Relaxed structures: amorphous Si77B18H5 at 2.435 g/cm³

A learned potential made each cell by melting and quenching, and DFT then relaxed it at 0 K.

A cell of the glass, at a fixed density (B19H5Si80), relaxed in r2SCAN+rVV10:
104
Lattice="11.8777 0 0 0 11.8777 0 0 0 11.8777" pbc="T T T"
Si 7.115 1.563 0.094
Si 3.23 2.359 0.214
Si 11.733 8.372 0.216
Si 0.305 4.579 0.333
Si 4.824 7.889 0.358
Si 1.176 11.455 0.383
Si 4.454 4.36 0.452
Si 2.172 8.407 0.596
Si 4.94 0.842 0.673
Si 11.413 2.438 0.806
Si 8.179 8.211 1.031
B 4.31 10.822 0.986
Si 3.31 6.318 1.238
B 2.693 10.318 1.238
Si 8.848 10.489 1.205
Si 8.496 4.528 1.323
Si 11.176 10.401 1.293
Si 1.542 1.547 1.589
Si 11.648 6.467 1.591
B 8.184 1.067 1.799
Si 6.248 4.733 1.946
Si 9.501 2.564 2.12
Si 9.393 6.534 2.075
H 6.133 6.23 2.207
Si 6.198 8.275 2.252
Si 5.713 10.578 2.461
B 7.767 11.461 2.612
Si 6.273 1.04 2.709
Si 2.051 9.344 3.034
B 3.087 5.958 3.211
Si 1.361 7.025 3.254
H 0.995 3.666 3.379
H 3.285 0.889 3.5
B 2.2 1.431 3.492
Si 11.871 10.281 3.464
B 2.042 3.101 3.651
Si 5.255 3.649 3.724
B 3.333 4.333 3.743
Si 8.939 7.241 4.173
Si 9.811 3.3 4.307
Si 0.763 0.385 4.421
Si 4.307 7.143 4.397
Si 8.306 10.781 4.446
B 6.093 2.046 4.454
Si 10.095 9.291 4.537
Si 6.737 7.953 4.655
Si 5.157 10.699 4.806
Si 3.36 9.237 4.993
Si 10.093 5.465 5.098
Si 7.845 2.45 5.311
Si 0.159 6.727 5.264
B 6.837 9.82 5.39
Si 11.092 1.738 5.461
Si 4.625 5.11 5.49
Si 2.537 3.742 5.635
Si 9.113 0.551 5.836
Si 5.122 0.947 5.873
Si 10.907 8.384 6.502
Si 1.6 11.587 6.519
Si 2.989 1.658 6.643
H 6.977 9.824 6.597
Si 1.417 5.482 6.739
B 6.147 4.939 6.832
Si 6.756 6.9 6.766
B 2.562 9.802 6.756
Si 7.681 3.768 7.289
Si 9.538 5.193 7.344
Si 8.997 7.431 7.598
Si 11.498 2.35 7.715
Si 0.866 9.237 7.737
Si 3.198 6.278 7.988
Si 9.464 11.582 7.954
Si 11.612 4.583 8.12
Si 5.03 7.745 8.095
Si 5.926 1.227 8.229
Si 4.644 4.487 8.156
Si 4.004 9.785 8.188
Si 11.817 11.387 8.304
Si 3.852 2.39 8.692
B 7.572 2.364 8.668
Si 9.517 1.824 8.863
Si 7.937 10.508 9.357
Si 5.616 11.068 9.359
Si 1.135 1.664 9.474
Si 9.279 8.632 9.606
B 0.622 10.011 9.742
Si 0.002 7.084 9.875
Si 2.299 6.877 10.016
B 11.219 8.912 10.117
Si 2.655 9.321 10.052
B 2.586 2.82 10.229
Si 5.778 7.073 10.245
Si 5.472 4.777 10.308
Si 10.994 5.016 10.299
B 0.552 11.794 10.268
Si 7.269 3.319 10.364
H 3.495 11.744 10.634
Si 10.7 1.111 10.812
Si 8.006 7.194 10.836
Si 8.76 4.986 10.923
B 4.408 11.036 11.037
Si 2.318 4.711 11.058
Si 8.68 11.801 11.199
B 3.769 9.562 11.822

A cell of the glass, at a fixed density (B19H5Si81), relaxed in r2SCAN+rVV10:
105
Lattice="11.9228 0 0 0 11.9228 0 0 0 11.9228" pbc="T T T"
B 10.303 11.007 0.048
B 3.258 0.013 0.06
Si 4.468 1.682 0.093
Si 5.849 6.074 0.136
Si 8.072 7.427 0.226
Si 10.484 1.024 0.393
B 11.909 4.442 0.41
Si 9.935 4.229 0.497
Si 2.898 3.625 0.716
H 3.655 4.928 0.656
Si 4.117 7.419 1.024
Si 6.322 10.285 1.097
Si 0.689 1.483 1.192
B 7.209 1.981 1.374
B 1.005 3.494 1.508
B 4.635 9.274 1.541
Si 9.143 2.378 1.663
Si 8.984 5.886 1.749
Si 10.017 10.082 1.837
Si 11.848 8.648 1.982
Si 7.955 8.941 1.99
Si 0.795 5.408 2.068
Si 4.235 0.141 2.302
Si 6.61 0.338 2.324
Si 6.735 5.527 2.297
B 3.555 10.148 2.387
Si 4.075 2.961 2.654
Si 6.369 3.216 2.681
Si 2.786 6.563 2.759
Si 10.899 6.639 2.862
Si 1.61 10.056 2.886
Si 1.072 0.387 3.236
B 0.524 3.699 3.28
Si 6.608 7.595 3.444
Si 10.538 2.923 3.551
Si 4.781 9.13 3.802
Si 3.382 4.739 4.042
Si 9.811 11.142 3.965
Si 3.034 1.404 4.068
Si 7.653 0.007 4.38
Si 11.23 0.956 4.597
B 1.551 4.093 4.568
Si 6.741 2.17 4.719
Si 3.016 7.892 4.76
Si 9.318 6.315 5.006
Si 11.771 7.027 4.995
Si 0.976 9.136 4.956
B 7.478 7.1 5.155
Si 5.914 10.659 5.213
Si 4.898 0.807 5.321
Si 9.552 4.015 5.368
Si 10.783 9.913 5.685
H 7.528 8.142 5.766
Si 2.101 2.732 5.979
Si 0.768 5.155 6.107
Si 4.362 5.328 6.095
H 2.075 11.043 6.199
Si 6.618 5.701 6.34
Si 7.538 3.497 6.402
B 3.43 7.071 6.504
Si 10.173 7.866 6.638
Si 0.179 1.619 6.685
Si 11.116 3.732 7.025
Si 6.177 9.864 7.356
Si 4.978 1.625 7.488
Si 4.113 8.625 7.504
Si 2.507 10.454 7.525
Si 3.732 3.592 7.571
Si 1.87 6.552 7.625
Si 8.354 8.957 7.694
Si 10.078 10.688 7.82
Si 7.196 1.997 8.205
Si 0.01 7.907 8.236
H 9.525 5.921 8.258
Si 6.809 6.06 8.637
Si 3.693 0.166 8.702
Si 0.393 10.261 8.842
Si 8.937 0.465 8.914
Si 0.404 0.742 8.866
B 8.764 6.082 9.185
B 8.029 7.656 9.152
Si 10.766 3.788 9.283
Si 5.431 10.778 9.436
B 3.66 4.097 9.573
Si 2.396 5.667 9.722
Si 4.262 8.766 9.809
Si 10.587 1.637 10.069
Si 5.483 4.759 10.079
Si 2.357 1.218 10.283
Si 6.982 2.996 10.294
Si 11.194 7.227 10.348
Si 8.816 4.417 10.368
B 9.214 7.291 10.377
Si 6.325 7.856 10.353
Si 0.302 5.099 10.514
B 8.184 8.712 10.522
B 3.164 2.968 10.709
Si 8.773 10.667 10.739
Si 2.746 7.578 11.104
Si 6.689 11.707 11.171
Si 0.298 10.685 11.257
H 3.876 10.989 11.58
Si 0.676 8.448 11.717
B 6.481 1.738 11.753
B 1.632 0.173 11.892

A cell of the glass, at a fixed density (B18H6Si80), relaxed in r2SCAN+rVV10:
104
Lattice="11.8619 0 0 0 11.8619 0 0 0 11.8619" pbc="T T T"
Si 5.352 5.354 0.092
Si 1.859 8.828 0.234
B 2.538 10.669 0.163
B 1.885 1.718 0.34
Si 9.201 7.243 0.361
Si 10.483 11.667 0.373
Si 10.371 9.301 0.644
Si 0.722 5.204 0.702
B 3.302 7.433 0.713
Si 6.839 7.015 0.821
Si 8.689 1.304 1.035
H 4.244 8.032 1.144
Si 0.579 0.663 1.464
Si 3.068 2.44 1.813
Si 10.785 6.157 1.787
Si 4.368 4.39 1.942
Si 2.576 5.947 1.914
Si 3.421 10.715 1.973
Si 8.446 4.841 2.126
Si 0.325 8.782 2.074
Si 7.391 10.077 2.146
Si 4.693 0.784 2.153
Si 7.067 0.459 2.602
Si 9.469 2.828 2.607
Si 6.244 8.138 2.74
Si 1.259 10.79 2.855
B 0.144 7.108 3.11
Si 11.509 1.933 3.229
Si 6.239 4.481 3.404
Si 4.248 9.088 3.404
Si 9.121 10.114 3.64
H 9.753 8.615 3.707
B 1.463 6.216 3.753
Si 1.878 2.932 3.871
Si 10.294 0.142 4.234
Si 8.393 1.483 4.181
Si 8.814 5.794 4.377
Si 10.592 7.356 4.41
Si 6.47 6.618 4.487
Si 4.909 0.945 4.598
Si 2.827 7.529 4.57
B 1.298 4.705 4.704
Si 5.386 10.499 5.015
Si 1.337 11.103 5.13
Si 2.65 1.175 5.234
Si 11.553 3.48 5.169
Si 5.904 3.016 5.257
Si 7.594 9.761 5.409
Si 4.547 6.618 5.899
Si 9.484 4.216 6.003
Si 2.226 9.213 6.112
Si 7.93 2.403 6.214
Si 8.004 7.586 6.23
Si 11.211 11.557 6.268
Si 1.207 5.187 6.704
Si 10.37 7.679 6.67
Si 4.738 4.446 6.763
H 1.701 6.588 6.905
Si 11.778 1.831 7.014
Si 4.235 10.121 7.006
Si 8.139 10.897 7.346
B 7.746 0.916 7.51
Si 2.192 1.631 7.468
H 5.032 2.284 7.524
Si 10.808 5.511 7.589
Si 10.85 9.742 7.729
Si 2.752 3.853 7.827
H 7.756 4.152 7.776
Si 4.765 7.971 7.851
Si 6.932 7.098 8.226
Si 6.513 4.827 8.272
Si 3.689 0.109 8.407
B 6.417 0.492 8.449
Si 1.772 9.066 8.364
B 5.108 1.541 8.474
Si 8.902 9.469 9.004
Si 10.799 1.721 9.127
B 3.051 7.692 9.128
H 6.378 11.341 9.121
B 0.293 10.009 9.239
Si 8.544 1.198 9.289
B 10.559 5.555 9.609
B 8.174 7.722 9.665
B 2.427 6.314 9.985
Si 2.853 4.273 10.133
Si 4.49 8.867 10.146
Si 4.77 2.546 10.158
Si 0.227 11.796 10.176
Si 10.879 3.661 10.345
B 9.239 6.504 10.283
Si 6.616 4.139 10.501
Si 0.382 6.375 10.462
Si 3.819 11.082 10.55
Si 8.919 11.159 10.523
Si 11.852 8.676 10.737
Si 6.675 8.448 10.842
B 3.083 7.574 10.883
Si 7.34 2.015 11.09
Si 8.936 4.717 11.23
Si 1.08 3.316 11.366
B 3.541 6.033 11.407
B 1.817 0.214 11.456
Si 5.469 0.553 11.67
Si 7.054 10.562 11.757

A cell of the glass, at a fixed density (B19H5Si80), relaxed in r2SCAN+rVV10:
104
Lattice="11.8777 0 0 0 11.8777 0 0 0 11.8777" pbc="T T T"
Si 2.282 4.672 0.083
Si 3.768 11.242 0.127
H 10.582 8.425 0.304
Si 10.74 5.029 0.428
B 9.641 3.209 0.543
Si 11.348 2.107 0.597
Si 4.362 7.642 0.681
Si 0.151 8.346 0.684
B 6.23 8.421 0.753
Si 4.402 4.489 1.026
B 7.644 5.422 1.026
Si 9.058 10.399 1.002
Si 7.043 11.629 0.972
B 9.19 6.264 1.153
Si 10.716 0.062 1.345
B 0.716 4.886 1.332
B 9.088 4.529 1.605
Si 0.788 10.465 1.607
Si 8.235 2.322 1.749
Si 4.573 2.288 2.043
Si 0.798 6.729 2.175
Si 0.758 3.071 2.299
Si 2.865 7.92 2.427
Si 3.034 11.398 2.424
Si 5.498 0.083 2.697
Si 6.632 5.706 2.738
Si 4.376 6.117 2.7
Si 9.667 7.487 2.689
Si 6.11 9.111 2.721
B 9.524 9.448 2.775
Si 6.514 3.355 3.033
Si 2.622 1.792 3.182
Si 9.594 1.029 3.359
Si 10.987 10.689 3.404
Si 9.463 4.489 3.642
Si 3.947 9.604 3.577
Si 11.032 2.785 3.949
B 8.388 9.808 3.969
Si 3.142 5.021 4.302
Si 7.702 6.967 4.332
Si 11.621 7.074 4.268
B 7.128 8.837 4.42
B 9.692 6.363 4.46
Si 6.192 0.446 4.855
Si 8.394 11.59 4.906
Si 3.565 2.889 5.094
Si 1.034 5.465 5.303
Si 7.891 3.852 5.388
B 4.053 9.421 5.551
Si 11.829 11.112 5.591
Si 5.926 2.573 5.713
Si 0.347 8.811 5.732
Si 4.55 5.938 5.93
Si 11.726 3.55 5.993
Si 6.118 9.006 6.108
Si 6.868 5.795 6.186
B 4.354 7.862 6.226
Si 2.021 0.05 6.354
Si 9.39 6.447 6.586
Si 2.514 8.463 6.631
B 3.32 10.55 6.634
Si 5.266 11.151 6.642
H 8.559 1.427 6.732
B 8.669 0.216 6.815
B 2.602 3.038 6.857
Si 9.658 4.116 6.912
Si 1.638 6.289 7.422
B 2.135 1.574 7.528
B 0.957 2.871 7.481
Si 10.86 8.02 7.517
Si 10.49 11.677 7.496
Si 3.384 4.8 7.615
B 7.638 6.967 7.751
B 6.721 8.367 8.006
Si 7.215 11.61 8.128
Si 5.952 2.805 8.174
Si 4.678 8.125 8.252
H 0.904 3.674 8.394
Si 11.646 1.586 8.519
Si 3.661 2.417 8.575
Si 3.244 10.051 8.59
Si 9.696 2.942 8.917
Si 11.804 6.431 8.977
Si 10.674 9.836 8.962
Si 4.409 6.063 9.248
Si 7.651 1.694 9.36
Si 6.316 4.797 9.407
H 3.864 11.134 9.438
Si 7.079 9.745 9.472
Si 8.147 6.24 9.592
Si 1.108 9.777 9.583
Si 10.176 5.01 9.962
Si 1.107 7.707 10.543
Si 0.76 1.455 10.649
Si 2.679 2.775 10.642
Si 9.04 9.347 10.74
Si 3.074 6.595 10.973
H 9.098 3.157 11.348
Si 1.513 11.231 11.326
Si 6.766 1.936 11.513
Si 5.794 10.078 11.487
Si 4.427 1.572 11.697
Si 6.436 4.33 11.713
Si 7.839 7.323 11.737

A cell of the glass, at a fixed density (B19H5Si81), relaxed in r2SCAN+rVV10:
105
Lattice="11.9228 0 0 0 11.9228 0 0 0 11.9228" pbc="T T T"
B 5.709 4.587 0.045
Si 6.981 11.33 0.203
Si 3.055 0.417 0.26
B 11.487 3.553 0.392
Si 9.503 3.743 0.37
Si 11.094 7.956 0.367
Si 11.329 0.266 0.531
B 6.652 6.033 0.542
B 2.067 2.131 0.628
Si 6.251 1.566 0.682
Si 8.629 5.845 0.771
Si 0.468 5.944 0.782
Si 5.351 9.733 0.773
B 0.308 2.036 0.938
B 2.877 3.493 1.395
Si 2.495 7.394 1.362
B 9.51 7.511 1.454
Si 6.409 7.824 1.524
Si 0.901 9.143 1.503
B 6.329 4.546 1.677
Si 4.758 3.01 1.854
Si 7.723 3.026 1.878
B 8.267 8.583 1.937
Si 8.244 10.559 2.035
Si 3.927 11.017 2.116
Si 2.135 5.044 2.358
H 2.83 10.051 2.443
Si 10.32 11.487 2.516
Si 11.364 3.046 2.558
B 9.581 6.182 2.617
Si 1.595 2.279 2.66
Si 11.331 5.318 2.9
Si 4 7.074 3.221
B 9.292 7.828 3.154
Si 6.027 5.692 3.328
Si 0.308 10.398 3.455
B 3.98 0.453 3.745
Si 9.958 1.554 3.7
B 4.631 2.067 3.662
Si 7.24 8.215 3.72
B 8.296 2.681 3.845
H 10.065 8.45 3.829
Si 6.57 1.632 3.938
Si 1.903 0.313 3.971
H 8.577 3.86 4.009
B 4.997 10.932 4.016
Si 7.059 11.211 4.025
Si 8.332 6.174 4.175
Si 4.231 9.086 4.391
Si 2.664 5.577 4.528
Si 3.904 3.545 4.853
Si 0.348 5.5 5.042
Si 5.749 4.753 5.512
Si 0.217 9.356 5.611
Si 7.33 2.98 5.781
Si 10.801 1.347 5.857
Si 4.45 11.896 5.855
Si 5.902 8.524 6.005
Si 2.539 8.946 6.035
Si 0.139 3.348 6.052
Si 8.519 10.629 6.052
Si 11.268 7.192 6.325
Si 2.293 0.698 6.374
Si 8.963 6.521 6.447
Si 2.369 3.012 6.473
Si 10.81 11.002 6.669
Si 6.016 1.313 6.932
Si 5.219 6.567 6.921
Si 8.006 8.582 7.041
Si 4.405 9.948 7.142
Si 8.948 1.958 7.153
Si 2.934 6.974 7.247
Si 7.746 0.054 7.798
Si 2.473 4.788 8.005
B 8.403 5.475 8.104
Si 11.463 3.506 8.269
Si 9.23 3.749 8.537
Si 11.743 7.131 8.65
Si 1.904 0.349 8.692
Si 6.461 5.727 8.669
Si 4.551 4.373 8.925
Si 5.225 2.188 9.028
H 8.952 6.168 8.95
Si 10.848 10.595 9.071
Si 1.911 8.033 9.17
Si 0.615 5.114 9.434
Si 4.945 10.412 9.354
Si 8.073 8.571 9.536
Si 0.288 1.785 9.642
Si 1.209 10.266 9.575
Si 7.26 10.779 9.801
Si 3.885 0.493 9.934
Si 10.36 8.467 9.985
Si 10.295 0.601 10.375
Si 8.829 2.545 10.425
Si 6.515 7.059 10.579
H 3.068 3.197 10.741
Si 6.563 2.968 10.814
Si 4.736 8.603 10.77
Si 3.004 7.13 11.04
Si 3.929 4.933 11.082
B 0.84 2.759 11.352
B 0.805 4.504 11.352
B 2.341 3.629 11.646
Si 1.265 10.832 11.855

A cell of the glass, at a fixed density (B19H5Si80), relaxed in r2SCAN+rVV10:
104
Lattice="11.8777 0 0 0 11.8777 0 0 0 11.8777" pbc="T T T"
Si 2.764 11.235 0.145
B 3.366 1.228 0.271
B 5.918 4.285 0.437
Si 10.231 7.352 0.642
Si 10.47 2.062 0.826
Si 9.47 4.16 0.83
Si 0.533 11.104 1.023
B 6.118 11.565 0.991
Si 8.864 0.341 1.162
Si 8.011 7.358 1.201
Si 11.264 5.467 1.379
Si 6.895 1.532 1.55
Si 10.942 9.354 1.519
Si 7.473 5.086 1.579
Si 2.111 7.777 1.649
Si 4.515 8.106 1.662
Si 2.425 4.331 1.805
Si 2.475 2.014 1.855
Si 4.809 4.384 2.106
Si 0.274 1.274 2.222
Si 2.657 10.07 2.256
Si 5.691 10.083 2.332
B 0.855 9.2 2.463
Si 9.423 10.618 2.726
Si 7.714 9.043 2.809
Si 4.865 6.418 3.257
Si 5.85 2.629 3.431
Si 11.006 5.098 3.668
Si 1.443 5.005 3.835
Si 3.644 1.906 3.868
Si 6.832 4.958 3.86
B 11.4 1.379 4.065
Si 4.166 10.083 4.124
Si 10.195 2.986 4.335
Si 0.376 8.704 4.386
Si 10.503 11.534 4.571
Si 10.506 7.133 4.772
H 0.43 1.55 4.859
Si 1.98 6.989 4.926
Si 8.33 8.145 4.851
Si 7.878 2.975 4.971
B 4.026 6.941 4.972
H 6.346 0.595 5.132
Si 3.273 0.083 5.198
Si 2.705 3.587 5.176
B 4.294 8.598 5.595
B 11.637 10.197 5.57
B 7.14 1.238 5.786
H 5.413 9.065 5.841
Si 7.047 6.518 5.888
Si 8.717 0.07 6.048
B 5.094 7.011 6.3
Si 1.373 11.084 6.298
Si 4.05 5.068 6.47
Si 8.316 9.705 6.648
Si 10.204 3.256 6.666
Si 2.955 9.439 6.931
Si 1.585 2.819 7.107
Si 8.068 4.188 7.086
Si 1.952 5.935 7.064
Si 10.356 6.479 7.062
Si 10.61 9.763 7.247
Si 4.088 0.822 7.265
B 8.404 6.161 7.41
Si 6.189 1.717 7.514
Si 10.208 1.089 7.558
Si 0.024 4.655 7.622
Si 0.684 0.801 7.942
B 4.992 3.896 7.882
Si 1.845 7.894 8.249
Si 6.536 9.485 8.202
Si 4.42 10.675 8.238
B 6.643 3.532 8.333
Si 5.248 7.363 8.282
H 10.674 10.863 8.283
Si 3.444 2.729 8.478
Si 11.4 8.012 8.491
Si 7.817 6.225 9.345
Si 5.667 5.167 9.356
Si 6.733 0.528 9.61
Si 9.191 1.167 9.655
Si 11.429 4.311 9.87
B 0.919 0.845 9.989
Si 3.55 8.105 9.972
Si 7.628 2.998 10.1
H 1.391 10.253 10.164
Si 9.216 4.681 10.447
Si 7.404 9.991 10.375
Si 2.521 2.073 10.511
Si 11.335 2.07 10.545
Si 4.228 10.304 10.503
Si 11.299 8.427 10.764
B 0.845 11.16 10.761
Si 7.094 7.775 10.998
Si 9.375 11.123 11.019
B 4.885 5.087 11.188
B 5.965 11.192 11.203
Si 3.035 4.282 11.338
Si 1.584 7.595 11.281
B 11.195 10.352 11.404
Si 0.962 5.329 11.465
Si 4.924 7.039 11.505
Si 5.256 1.256 11.679
B 6.573 2.772 11.815
